Relaxed structures from a DFT study of an O vacancy holding one H in amorphous InGaZnO4 (cooled at 270 K/ps)

They can include metastable forms and reference structures, such as a clean host or a free molecule. Learned potentials proposed many of the starting structures, and made any amorphous part.

A periodic cell (Ga24HIn24O95Zn24, charge +1), relaxed in r2SCAN:
168
Lattice="13.0612 0 0 0 13.0612 0 0 0 13.0612" pbc="T T T"
In 2.205 12.221 0.033
O 2.126 4.289 0.234
Ga 1.293 2.577 0.263
O 9.462 5.998 0.269
O 10.689 12.991 0.428
In 7.538 7.032 0.498
O 10.763 10.011 0.523
O 12.591 1.844 0.564
Ga 6.494 3.963 0.556
O 3.575 10.828 0.663
Ga 11.756 11.513 0.667
O 8.479 8.889 0.807
In 11.392 6.021 1.036
O 5.703 8.477 1.141
O 7.779 12.154 1.202
In 6.934 10.238 1.548
O 7.857 3.855 1.813
O 5.128 4.039 1.778
In 5.78 0.115 1.939
Ga 11.556 0.98 1.908
O 11.702 7.809 1.916
O 2.138 12.601 2.094
O 1.725 2.658 2.156
O 11.384 4.344 2.177
In 3.131 4.417 2.217
In 9.959 9.059 2.292
H 0.705 9.939 2.258
O 12.154 12.204 2.389
Zn 9.607 3.575 2.523
O 3.323 8.413 2.503
O 9.875 1.544 2.587
O 6.866 6.681 2.57
Zn 8.665 13.044 2.619
O 4.346 1.418 2.656
Ga 5.086 7.591 2.723
In 3.602 10.48 2.706
O 5.493 11.263 2.7
Ga 2.581 1.19 2.835
O 1.373 5.423 2.847
Ga 12.834 8.846 2.905
Zn 6.625 4.813 3.009
In 0.076 3.775 3.136
O 8.192 10.019 3.282
O 4.179 6.108 3.446
O 7.014 0.755 3.508
O 12.407 1.751 3.47
In 0.82 12.011 3.591
O 11.403 9.705 3.822
In 2.279 7.059 3.906
O 9.434 7.713 3.916
Zn 7.589 8.029 3.923
Zn 4.906 2.561 4.138
O 5.743 8.609 4.149
O 0.525 8.019 4.311
O 3.286 3.639 4.391
O 2.507 10.968 4.388
O 9.414 12.491 4.373
O 1.786 0.759 4.47
Zn 11.051 11.512 4.523
O 9.656 3.625 4.634
O 6.194 4.03 4.714
In 9.755 1.479 4.769
Ga 10.384 8.622 5.179
In 8.067 10.887 5.193
O 12.624 12.503 5.204
Ga 6.582 0.639 5.3
Ga 13.017 1.482 5.26
O 0.042 3.557 5.27
In 4.578 5.281 5.414
O 4.824 1.14 5.534
Zn 7.942 3.764 5.6
O 2.446 5.891 5.772
O 2.902 8.434 5.769
Zn 11.186 3.828 5.916
O 9.957 10.286 5.908
O 7.975 1.73 5.957
Ga 5.549 8.664 5.981
Ga 2.941 10.219 6.045
In 2.01 3.832 6.12
Zn 12.961 8.149 6.084
In 3.016 0.368 6.191
O 11.301 1.711 6.197
O 11.207 7.4 6.182
O 6.836 12.143 6.232
O 7.387 9.088 6.291
O 5.405 6.907 6.511
O 4.705 10.218 6.592
O 1.452 1.701 6.776
Zn 0.04 11.724 6.901
O 2.006 11.573 6.974
O 4.101 4.101 7.149
Ga 2.486 7.206 7.081
O 12.427 9.89 7.13
O 7.716 4.494 7.357
O 10.683 4.654 7.579
O 0.775 7.459 7.657
Zn 10.581 10.856 7.723
Zn 5.622 11.563 7.671
Zn 5.955 3.918 7.843
Zn 7.945 1.356 7.923
Zn 10.778 6.659 7.856
Ga 8.048 8.734 8.005
O 4.024 12.893 8.063
O 1.366 4.127 8.175
O 11.839 12.345 8.22
In 10.947 1.214 8.307
O 6.212 2.053 8.265
O 9.015 7.231 8.386
O 9.166 13.004 8.362
Zn 5.497 6.787 8.468
Ga 1.215 2.172 8.614
Ga 9.089 4.335 8.555
O 3.475 6.785 8.556
Zn 12.473 4.478 8.75
O 9.065 10.117 8.652
O 12.47 2.547 8.812
In 0.414 9.212 8.753
Ga 4.674 1.392 8.858
O 9.303 2.523 8.956
O 6.454 8.421 8.983
O 2.516 9.49 8.974
In 3.238 4.668 9.121
In 2.442 11.642 9.156
O 3.154 2.46 9.349
O 5.413 5.04 9.434
O 1.37 0.502 9.527
O 11.743 6.084 9.507
O 6.261 11.529 9.485
In 8.319 11.73 9.769
Zn 12.675 12.688 10.05
O 0.524 10.974 10.095
O 8.596 5.062 10.26
Zn 8.947 7.059 10.295
In 2.795 7.765 10.316
O 4.999 0.941 10.614
O 11.367 0.856 10.724
O 2.139 5.739 10.658
O 0.063 8.441 10.662
Zn 9.41 1.757 10.778
Ga 6.26 8.738 10.803
Zn 2.83 1.16 10.875
Zn 6.632 4.825 10.861
Ga 11.957 7.077 11.005
O 3.123 12.007 11.116
O 4.685 7.842 11.22
O 8.042 0.478 11.26
O 10.393 7.959 11.341
In 5.192 11.912 11.296
O 7.795 8.036 11.528
O 9.042 10.926 11.544
O 0.421 3.228 11.602
Ga 0.755 9.885 11.627
Ga 6.434 1.335 11.749
Ga 11.919 2.213 11.894
Ga 1.094 4.98 11.942
O 10.266 3.009 11.965
O 6.761 3.069 12.014
Zn 9.408 4.648 12.029
O 2.24 8.898 12.03
O 5.89 10.134 12.02
Ga 9.473 9.296 12.247
O 12.641 6.015 12.381
O 6.519 5.539 12.643
O 2.295 1.184 12.678
Zn 8.981 12.457 12.748
O 5.613 0.204 12.949
In 4.145 9.031 12.903
O 0.331 11.197 12.858

A periodic cell (Ga24HIn24O95Zn24, charge +1), relaxed in HSE06:
168
Lattice="13.0612 0 0 0 13.0612 0 0 0 13.0612" pbc="T T T"
In 2.191 12.229 0.028
O 2.12 4.295 0.24
Ga 1.289 2.583 0.263
O 9.47 5.985 0.274
In 7.557 7.027 0.498
O 10.744 10.019 0.538
O 10.688 12.976 0.451
O 12.586 1.851 0.572
Ga 6.49 3.969 0.56
O 3.502 10.799 0.664
Ga 11.761 11.504 0.679
O 8.471 8.885 0.824
In 11.393 6.02 1.031
O 5.678 8.519 1.152
O 7.776 12.125 1.225
In 6.939 10.226 1.618
O 7.846 3.859 1.82
O 5.111 4.06 1.76
In 5.766 0.102 1.935
Ga 11.562 0.976 1.912
O 11.698 7.804 1.903
O 2.125 12.626 2.079
O 1.734 2.667 2.151
In 3.129 4.421 2.216
O 11.394 4.362 2.188
H 0.706 9.917 2.245
In 9.964 9.044 2.289
O 12.166 12.198 2.399
Zn 9.606 3.577 2.534
O 6.855 6.692 2.546
O 3.315 8.402 2.543
O 9.888 1.542 2.607
Zn 8.66 13.052 2.625
O 4.353 1.42 2.65
Ga 5.078 7.6 2.725
In 3.576 10.458 2.689
O 5.452 11.258 2.674
Ga 2.589 1.2 2.829
O 1.385 5.413 2.857
Ga 12.831 8.83 2.902
Zn 6.594 4.82 2.998
In 0.082 3.776 3.131
O 8.207 10.008 3.312
O 6.999 0.73 3.497
O 12.435 1.751 3.459
O 4.182 6.111 3.453
In 0.836 12.039 3.589
O 11.4 9.696 3.808
In 2.274 7.051 3.912
O 9.445 7.708 3.911
Zn 7.599 8.004 3.913
Zn 4.889 2.558 4.156
O 5.76 8.6 4.151
O 0.51 7.99 4.3
O 3.281 3.646 4.399
O 2.496 10.961 4.364
O 9.424 12.493 4.38
O 1.81 0.76 4.468
Zn 11.069 11.515 4.495
O 9.647 3.613 4.642
O 6.182 4.044 4.712
In 9.75 1.475 4.778
Ga 10.394 8.622 5.166
In 8.102 10.882 5.213
O 12.64 12.508 5.198
Ga 6.581 0.62 5.288
Ga 13.02 1.49 5.25
O 0.045 3.558 5.259
In 4.571 5.287 5.412
O 4.825 1.116 5.528
Zn 7.926 3.755 5.6
O 2.447 5.899 5.773
O 2.849 8.449 5.777
O 7.968 1.714 5.946
Zn 11.182 3.829 5.911
O 9.981 10.282 5.903
Ga 5.573 8.671 5.977
Ga 2.946 10.229 6.023
In 2.006 3.846 6.113
Zn 12.973 8.144 6.089
In 3.016 0.381 6.199
O 11.3 1.711 6.185
O 11.211 7.423 6.191
O 6.842 12.125 6.209
O 7.4 9.092 6.304
O 5.384 6.921 6.502
O 4.704 10.21 6.577
O 1.46 1.711 6.759
Zn 0.05 11.729 6.898
O 2.024 11.579 6.967
O 4.098 4.12 7.142
Ga 2.488 7.21 7.083
O 12.452 9.894 7.159
O 7.717 4.48 7.363
O 10.684 4.659 7.58
O 0.783 7.465 7.668
Zn 10.616 10.82 7.727
Zn 5.623 11.566 7.655
Zn 7.95 1.376 7.925
Zn 5.948 3.912 7.853
Zn 10.775 6.66 7.857
Ga 8.053 8.739 8.018
O 4.021 12.898 8.066
O 1.374 4.122 8.165
O 11.839 12.356 8.211
In 10.953 1.216 8.295
O 6.203 2.047 8.261
O 9.022 7.247 8.401
O 9.167 13.033 8.406
Zn 5.487 6.787 8.456
Ga 1.222 2.172 8.595
Ga 9.091 4.335 8.556
O 3.468 6.782 8.559
O 9.066 10.133 8.643
O 12.478 2.539 8.792
Zn 12.473 4.475 8.753
In 0.445 9.207 8.763
Ga 4.675 1.387 8.869
O 9.323 2.531 8.949
O 6.459 8.412 8.989
O 2.527 9.492 9.004
In 3.236 4.666 9.111
In 2.445 11.642 9.157
O 3.159 2.464 9.342
O 5.402 5.04 9.433
O 1.384 0.505 9.504
O 11.745 6.086 9.518
O 6.279 11.577 9.468
In 8.327 11.732 9.771
Zn 12.688 12.699 10.029
O 0.544 10.982 10.091
O 8.59 5.06 10.257
Zn 8.947 7.058 10.309
In 2.816 7.747 10.323
O 5.005 0.952 10.624
O 11.388 0.866 10.732
O 2.143 5.731 10.656
O 0.023 8.475 10.661
Zn 9.435 1.735 10.766
Ga 6.249 8.71 10.804
Zn 2.825 1.16 10.869
Zn 6.616 4.816 10.865
Ga 11.953 7.087 11.009
O 3.128 12.02 11.111
O 4.686 7.808 11.237
O 8.049 0.484 11.282
In 5.193 11.927 11.263
O 10.384 7.952 11.367
O 7.789 8.041 11.54
O 9.032 10.918 11.541
O 0.406 3.246 11.623
Ga 0.765 9.887 11.619
Ga 6.442 1.329 11.763
Ga 11.915 2.22 11.908
Ga 1.097 4.99 11.95
O 5.829 10.13 11.95
O 10.262 3.002 11.966
O 6.726 3.066 12.028
Zn 9.399 4.638 12.025
O 2.241 8.883 12.011
Ga 9.465 9.297 12.257
O 12.646 6.031 12.386
O 6.547 5.539 12.646
O 2.267 1.182 12.664
Zn 8.973 12.436 12.764
O 5.628 0.18 12.947
In 4.149 9.053 12.876
O 0.328 11.193 12.851

A periodic cell (Ga24HIn24O95Zn24, net moment 1 μB), relaxed in r2SCAN:
168
Lattice="13.0612 0 0 0 13.0612 0 0 0 13.0612" pbc="T T T"
In 4.514 9.584 0.093
Ga 1.324 2.663 0.245
O 2.128 4.408 0.233
O 9.196 5.745 0.229
O 2.708 10.39 0.366
O 10.751 13.021 0.431
In 7.428 6.957 0.518
O 12.66 1.834 0.57
O 8.543 8.815 0.639
Ga 6.466 3.867 0.724
O 10.875 9.97 0.674
In 11.167 5.902 0.769
Ga 11.77 11.549 0.786
O 7.923 12.139 1.117
O 5.829 8.406 1.156
In 1.635 8.824 1.166
In 7.113 10.241 1.437
O 5.228 11.057 1.53
In 5.678 13.029 1.827
Ga 11.588 1.009 1.914
O 11.49 7.556 1.94
O 1.961 12.765 1.934
O 7.828 3.799 1.982
O 5.107 3.868 1.982
O 1.724 2.783 2.131
O 11.38 4.338 2.067
In 3.13 4.517 2.239
O 3.196 8.12 2.315
In 9.879 8.933 2.322
O 9.861 1.557 2.537
Zn 9.635 3.587 2.542
O 12.158 12.233 2.486
O 4.327 1.286 2.64
O 6.887 6.704 2.64
Zn 8.685 13.047 2.576
Ga 2.537 1.253 2.704
Ga 5.063 7.645 2.715
O 1.375 5.488 2.891
H 0.896 10.131 2.938
Ga 12.694 8.478 2.97
In 0.046 3.855 3.125
Zn 6.699 4.889 3.125
O 8.175 10.013 3.249
O 6.936 0.368 3.44
O 12.308 1.85 3.474
O 4.252 6.133 3.518
In 1.123 11.877 3.605
O 11.399 9.588 3.761
Zn 4.937 2.625 3.945
In 2.326 7.048 4.02
O 9.363 7.706 4.007
Zn 7.527 8.063 4.005
O 5.689 8.679 4.147
Zn 11.231 11.529 4.267
O 9.538 12.472 4.302
O 1.758 0.926 4.351
O 3.331 3.69 4.399
O 0.487 7.884 4.42
O 9.745 3.622 4.648
In 9.9 1.466 4.703
O 6.258 4.014 4.757
O 2.837 11.596 4.926
O 12.786 12.473 5.144
Ga 6.599 0.647 5.229
Ga 0.047 1.455 5.166
Ga 10.377 8.615 5.221
In 8.171 10.949 5.173
O 0.101 3.577 5.257
In 4.65 5.252 5.448
O 4.92 1.304 5.476
Zn 8.015 3.72 5.6
O 2.933 8.497 5.747
O 8.061 1.673 5.825
In 3.14 0.383 5.947
Zn 11.264 3.811 5.941
O 2.515 5.909 5.859
O 10.007 10.296 5.87
Ga 5.566 8.694 5.984
In 2.061 3.82 6.112
O 11.409 1.683 6.156
O 11.193 7.353 6.187
Zn 12.933 8.144 6.201
Ga 3.026 10.276 6.166
O 6.831 12.135 6.162
O 7.424 9.095 6.273
O 5.434 6.931 6.502
O 1.598 1.672 6.752
O 4.742 10.121 6.828
Zn 0.071 11.7 6.845
Ga 2.577 7.268 7.119
O 12.365 9.869 7.141
O 4.188 4.136 7.2
O 7.78 4.482 7.342
O 1.839 11.057 7.406
O 10.714 4.626 7.604
Zn 5.678 11.598 7.644
O 0.899 7.6 7.724
Zn 10.652 10.815 7.7
Zn 8.006 1.311 7.824
Zn 6.039 3.956 7.925
Zn 10.743 6.639 7.869
Ga 8.046 8.743 8.014
O 4.029 12.906 7.971
O 6.28 2.043 8.111
In 11.028 1.192 8.223
O 1.42 4.128 8.166
O 11.929 12.344 8.224
O 9.249 12.972 8.255
Zn 5.508 6.839 8.435
O 9.007 7.251 8.457
Ga 1.318 2.162 8.576
Ga 9.107 4.293 8.582
O 3.518 6.869 8.64
O 9.105 10.106 8.627
Ga 4.737 1.416 8.747
In 0.597 9.433 8.7
O 12.552 2.52 8.755
Zn 12.505 4.455 8.753
O 9.36 2.47 8.893
O 6.423 8.495 8.989
In 3.283 4.716 9.101
O 3.261 2.505 9.319
In 2.568 11.705 9.293
O 6.396 11.681 9.414
O 5.46 5.135 9.477
O 11.802 6.107 9.463
O 2.553 9.493 9.51
O 1.495 0.579 9.593
In 8.455 11.735 9.733
Zn 12.772 12.784 10.026
O 0.664 11.14 10.188
O 8.557 4.995 10.252
Zn 8.94 6.963 10.361
O 12.539 8.845 10.426
O 5.193 1.12 10.532
In 2.787 7.725 10.541
O 11.443 0.881 10.726
Zn 9.564 1.719 10.7
O 2.152 5.722 10.657
Ga 6.169 8.696 10.811
Zn 3.017 1.289 10.893
Ga 11.938 7.189 10.903
Zn 6.557 5.423 10.992
O 8.159 0.457 11.174
In 5.436 12.072 11.227
O 3.359 12.161 11.191
O 7.338 7.402 11.407
O 10.283 7.802 11.542
O 4.528 8.182 11.513
O 9.278 10.928 11.505
O 0.407 3.297 11.634
Ga 0.521 9.896 11.558
Ga 6.637 1.468 11.687
Ga 11.948 2.219 11.936
Ga 1.056 5.051 11.944
O 6.186 10.234 11.908
O 10.292 2.967 11.982
Zn 8.945 4.267 12.082
O 7.179 3.075 12.247
O 1.44 8.395 12.174
O 12.596 6.099 12.29
Ga 9.772 9.387 12.324
O 2.36 1.287 12.655
Zn 9.08 12.507 12.687
O 5.778 0.354 12.862
O 6.196 5.436 12.871
O 0.223 11.211 12.851
In 2.103 12.303 13.001

A periodic cell (Ga24HIn24O95Zn24, net moment 1 μB), relaxed in HSE06:
168
Lattice="13.0612 0 0 0 13.0612 0 0 0 13.0612" pbc="T T T"
In 4.554 9.556 0.072
O 9.204 5.761 0.228
O 2.742 10.357 0.204
Ga 1.312 2.657 0.253
O 2.095 4.403 0.258
O 10.82 12.973 0.411
In 7.441 6.967 0.516
O 12.649 1.847 0.578
O 8.551 8.826 0.64
Ga 6.461 3.873 0.716
O 10.872 9.984 0.68
Ga 11.865 11.507 0.737
In 11.162 5.89 0.782
O 7.95 12.118 1.101
O 5.848 8.412 1.164
In 1.666 8.894 1.211
In 7.128 10.244 1.454
O 5.243 11.041 1.523
In 5.665 13.012 1.813
Ga 11.606 0.969 1.904
O 11.48 7.549 1.929
O 2.065 12.719 1.949
O 7.819 3.798 1.975
O 5.09 3.898 1.959
O 1.732 2.767 2.134
O 11.382 4.341 2.084
In 3.119 4.513 2.244
In 9.889 8.943 2.31
O 3.21 8.163 2.355
O 9.881 1.528 2.529
Zn 9.631 3.562 2.537
O 12.223 12.21 2.454
O 4.353 1.306 2.613
O 6.883 6.711 2.634
Zn 8.687 13.028 2.57
Ga 2.566 1.246 2.693
Ga 5.063 7.661 2.726
O 1.381 5.468 2.919
H 0.99 10.149 2.925
Ga 12.68 8.439 2.97
In 0.047 3.836 3.114
Zn 6.678 4.893 3.101
O 8.186 10.012 3.249
O 6.931 0.331 3.415
O 12.329 1.828 3.458
O 4.245 6.143 3.519
In 1.162 11.879 3.613
O 11.412 9.583 3.75
Zn 4.937 2.635 3.945
In 2.33 7.051 4.016
O 9.378 7.718 3.989
Zn 7.538 8.051 3.995
O 5.702 8.68 4.155
Zn 11.265 11.536 4.227
O 1.78 0.92 4.335
O 9.558 12.46 4.295
O 3.33 3.695 4.408
O 0.514 7.913 4.416
O 9.728 3.596 4.641
In 9.889 1.452 4.69
O 6.245 4.035 4.746
O 2.793 11.615 5.036
Ga 0.051 1.443 5.148
O 12.823 12.455 5.146
Ga 6.603 0.616 5.2
O 0.094 3.572 5.236
Ga 10.385 8.618 5.207
In 8.181 10.934 5.164
O 4.932 1.284 5.443
In 4.639 5.258 5.44
Zn 7.994 3.704 5.592
O 8.05 1.65 5.804
O 2.951 8.496 5.754
In 3.149 0.427 5.946
Zn 11.249 3.807 5.926
O 2.503 5.917 5.857
O 9.998 10.283 5.862
Ga 5.572 8.691 5.985
O 11.4 1.679 6.123
In 2.039 3.841 6.09
O 6.823 12.106 6.127
O 11.213 7.367 6.17
Zn 12.946 8.165 6.204
Ga 3.037 10.259 6.212
O 7.424 9.084 6.268
O 5.394 6.935 6.505
O 1.593 1.687 6.73
O 4.747 10.1 6.863
Zn 0.088 11.663 6.855
Ga 2.588 7.265 7.118
O 4.179 4.166 7.192
O 12.343 9.873 7.166
O 7.765 4.472 7.333
O 1.844 10.907 7.524
O 10.697 4.648 7.587
Zn 5.67 11.611 7.635
O 0.932 7.662 7.721
Zn 10.629 10.846 7.683
Zn 7.991 1.331 7.818
Zn 6.025 3.955 7.933
Zn 10.738 6.66 7.853
Ga 8.043 8.757 8.011
O 3.985 12.924 7.973
O 6.25 2.038 8.096
O 1.42 4.136 8.142
In 11.007 1.219 8.185
O 11.908 12.389 8.166
O 9.236 13.001 8.283
Zn 5.474 6.855 8.436
Ga 1.284 2.196 8.545
O 9.011 7.276 8.451
Ga 9.096 4.309 8.566
O 9.074 10.142 8.607
O 12.522 2.553 8.703
Zn 12.481 4.484 8.744
O 3.485 6.912 8.679
Ga 4.725 1.414 8.767
In 0.53 9.421 8.752
O 9.353 2.491 8.871
O 6.423 8.496 8.982
In 3.28 4.713 9.082
O 3.262 2.52 9.317
In 2.443 11.814 9.313
O 6.394 11.736 9.4
O 5.44 5.149 9.473
O 11.812 6.149 9.452
O 1.44 0.651 9.593
In 8.443 11.751 9.741
O 2.283 9.496 10.029
Zn 12.687 12.812 10.013
O 0.564 11.202 10.145
O 8.552 5.003 10.239
Zn 8.953 6.971 10.355
O 5.196 1.135 10.544
O 12.633 8.825 10.517
O 11.415 0.934 10.719
Zn 9.552 1.744 10.682
O 2.156 5.64 10.668
In 2.793 7.611 10.668
Ga 6.174 8.682 10.798
Zn 2.988 1.339 10.9
Ga 11.952 7.201 10.923
Zn 6.553 5.448 10.98
O 3.327 12.218 11.149
O 8.171 0.464 11.188
In 5.395 12.081 11.189
O 7.351 7.412 11.403
O 10.29 7.826 11.518
O 4.566 8.116 11.522
Ga 0.863 9.83 11.479
O 9.271 10.918 11.487
O 0.397 3.284 11.645
Ga 6.642 1.443 11.705
O 6.134 10.242 11.843
Ga 11.925 2.238 11.953
O 10.271 2.979 11.993
Ga 1.031 5.034 11.965
Zn 8.929 4.282 12.08
O 7.155 3.058 12.257
O 12.547 6.041 12.278
O 1.46 8.219 12.334
Ga 9.797 9.397 12.322
O 2.349 1.284 12.668
Zn 9.128 12.486 12.684
O 0.33 11.131 12.831
O 5.772 0.311 12.851
O 6.232 5.443 12.865
In 2.12 12.304 13.008

A periodic cell (Ga24HIn24O95Zn24, charge -1), relaxed in r2SCAN:
168
Lattice="13.0612 0 0 0 13.0612 0 0 0 13.0612" pbc="T T T"
In 2.1 12.31 0.058
O 2.137 4.339 0.221
O 9.27 5.928 0.163
Ga 1.296 2.621 0.265
O 10.729 12.982 0.35
In 7.376 7.072 0.441
O 12.598 1.857 0.522
Ga 6.464 3.98 0.56
O 10.726 9.933 0.55
Ga 11.7 11.45 0.695
O 8.416 8.847 0.806
O 3.381 10.919 0.849
In 11.212 5.94 0.889
O 5.6 8.401 1.128
O 7.761 12.167 1.189
In 6.872 10.245 1.446
H 0.557 9.314 1.688
O 7.828 3.847 1.811
O 5.101 3.975 1.785
Ga 11.551 0.945 1.856
O 1.596 12.979 1.921
In 5.693 0.08 2.013
O 11.438 7.579 2
O 11.332 4.303 2.094
O 1.687 2.786 2.167
In 3.118 4.466 2.235
In 9.864 8.987 2.313
O 11.999 12.137 2.433
O 9.829 1.495 2.537
Zn 9.582 3.517 2.505
O 6.834 6.694 2.567
O 5.425 11.187 2.608
Zn 8.598 13.016 2.639
O 3.322 8.503 2.681
Ga 2.412 1.245 2.845
O 4.214 1.289 2.799
Ga 5.047 7.645 2.774
Ga 12.749 8.633 2.756
O 1.359 5.473 2.869
Zn 6.606 4.832 3.005
In 3.451 10.583 2.994
In 0.024 3.849 3.124
O 8.129 10.008 3.255
O 12.312 1.81 3.386
O 4.166 6.12 3.436
In 0.874 11.725 3.493
O 6.954 0.678 3.577
O 11.396 9.619 3.729
In 2.261 7.101 3.948
Zn 7.556 8.023 3.938
O 9.376 7.687 3.995
Zn 4.894 2.517 4.175
O 5.734 8.588 4.246
O 0.448 7.968 4.257
Zn 11.1 11.498 4.305
O 3.324 3.67 4.383
O 9.409 12.459 4.356
O 1.713 0.777 4.49
O 9.678 3.583 4.62
In 9.779 1.44 4.731
O 6.214 4.017 4.698
O 3.622 11.478 4.974
Ga 13.005 1.378 5.077
O 12.619 12.494 5.128
Ga 10.426 8.605 5.158
In 8.108 10.864 5.185
O 0.097 3.474 5.25
Ga 6.588 0.581 5.392
In 4.592 5.275 5.399
Zn 7.955 3.72 5.571
O 4.924 1.265 5.709
O 2.474 5.911 5.798
O 2.758 8.554 5.81
Zn 11.24 3.755 5.915
O 10.017 10.286 5.854
O 8.021 1.677 5.97
In 3.14 0.21 6.054
O 11.331 1.676 6.146
In 2.075 3.762 6.122
Zn 13.024 8.229 6.059
Ga 5.691 8.582 6.084
O 11.278 7.42 6.18
O 7.518 9.03 6.282
Ga 3.18 10.258 6.281
O 6.849 12.058 6.322
O 5.482 6.821 6.532
O 1.8 1.699 6.843
Zn 0.087 11.733 6.808
Ga 2.488 7.241 7.096
O 4.821 9.88 7.062
O 12.461 9.905 7.131
O 2.009 11.521 7.118
O 4.143 4.123 7.154
O 7.754 4.467 7.328
O 10.745 4.641 7.552
O 0.773 7.484 7.674
Zn 10.667 10.819 7.656
Zn 5.98 3.933 7.83
Zn 10.917 6.646 7.845
Zn 5.716 11.409 7.832
Zn 7.999 1.411 7.942
Ga 8.174 8.681 7.994
O 4.188 12.763 8.133
O 1.435 4.124 8.198
O 11.884 12.347 8.185
In 11.01 1.207 8.257
O 6.284 2.098 8.363
O 9.152 7.199 8.41
Ga 9.136 4.366 8.518
Zn 5.533 6.816 8.501
O 9.166 13.036 8.456
Ga 1.343 2.138 8.589
O 3.512 6.825 8.559
O 9.141 10.118 8.618
O 12.575 2.503 8.707
Ga 4.737 1.343 8.825
Zn 12.546 4.43 8.751
In 0.461 9.257 8.757
O 9.393 2.552 8.927
O 6.608 8.342 8.973
O 2.539 9.501 9.039
In 3.277 4.696 9.114
In 2.5 11.663 9.223
O 3.28 2.455 9.385
O 5.42 5.058 9.436
O 11.818 6.035 9.507
O 1.442 0.52 9.588
O 6.325 11.058 9.771
In 8.399 11.682 9.8
Zn 12.722 12.695 10.019
O 0.569 10.995 10.125
O 8.562 5.072 10.214
Zn 8.874 7.076 10.315
In 2.876 7.826 10.339
O 5.152 0.857 10.584
O 11.422 0.887 10.666
Zn 9.476 1.676 10.712
O 2.206 5.793 10.682
O 13.052 8.498 10.657
Ga 6.325 9.134 10.692
Zn 2.902 1.209 10.89
Zn 6.625 4.828 10.853
Ga 11.953 7.079 10.979
O 4.734 8.283 11.15
O 3.162 12.016 11.204
O 8.071 0.454 11.266
O 10.363 7.876 11.389
O 7.774 8.221 11.473
In 5.212 11.978 11.5
O 0.418 3.288 11.58
O 9.129 10.922 11.565
Ga 0.735 9.883 11.66
Ga 6.512 1.378 11.759
Ga 11.942 2.233 11.868
O 10.258 2.967 11.931
Ga 1.11 5.031 11.933
O 6.867 3.113 12.012
Zn 9.286 4.533 11.977
O 2.209 8.88 12.082
Ga 9.441 9.252 12.258
O 12.634 6.035 12.37
O 5.986 10.303 12.366
O 6.36 5.553 12.623
O 2.353 1.28 12.661
O 0.261 11.207 12.845
Zn 8.988 12.45 12.78
O 5.615 0.396 13.036
In 4.092 9.216 12.981
